Computed properties of Nb2VGa3F18 (P-1)

This crystal was built from NbGaF6 (R-3; itself a constructed crystal) by replacing 33.3% of the Nb by V in an ordered pattern.

Method
PBEsol: plane-wave DFT (VASP), gave the structure
G0W0@r2SCAN: many-body GW (VASP), at the PBEsol geometry
B3LYP: hybrid DFT (VASP), at the PBEsol geometry

Computing times, on virtual CPUs of a shared Intel Xeon server
Method | k-points | One run
PBEsol (VASP) | 3×3×3 | 4.9 min on 8 CPUs
r2SCAN (VASP) | 3×3×3 | 9.6 min on 12 CPUs
TM (VASP) | 3×3×3 | 10 min on 12 CPUs
B3LYP (VASP) | 2×2×2 | 20 min on 16 CPUs
HSE06 (VASP) | 2×2×2 | 28 min on 16 CPUs
G0W0@r2SCAN (VASP) | 2×2×2 | 39 min on 16 CPUs
One run is the wall time to compute the 24-atom cell from scratch, at fixed geometry with those k-points, plus any analysis of its bands, orbitals and charges, which differs between methods.

The G0W0@r2SCAN gap is rough, as its basis and k-mesh aren't fully converged. B3LYP is a global hybrid with parameters that were fitted to molecules.

Structure
Triclinic, P-1 (No. 2), with a = 6.241 Å, b = 7.972 Å, c = 9.102 Å, α = 109.8°, β = 106.3°, γ = 94.4°
F 2i (0.063, 0.349, 0.107), 2i (0.716, 0.007, 0.461), 2i (0.648, 0.367, 0.270), 2i (0.297, 0.553, 0.022), 2i (0.015, 0.695, 0.510), 2i (0.371, 0.069, 0.236), 2i (0.036, 0.684, 0.191), 2i (0.769, 0.038, 0.192), 2i (0.569, 0.329, 0.537)
Ga 1a (0, 0, 0), 2i (0.320, 0.342, 0.732)
V 1c (0, 1/2, 0)
Nb 2i (0.676, 0.187, 0.369)

Nb has 6 F at 1.89 to 1.93 Å; V has 6 F at 1.79 to 1.81 Å.

Properties
Property | Method and value
Band gap (eV) | PBEsol gives 0.94, G0W0@r2SCAN gives 2.79, B3LYP gives 1.80
Formation energy (eV/atom) | PBEsol gives −2.669
Volume per atom (Å³) | PBEsol gives 16.72

In PBEsol the gap is nearly direct in this ordered cell; the valence edge is mainly Ga s and F p; the conduction edge is mainly V d. PBEsol in the program GPAW has no result, as its relaxation didn't settle in 14 steps. The machine-learned potential PET-OMat-S has no result, as it relaxes the crystal to another structure.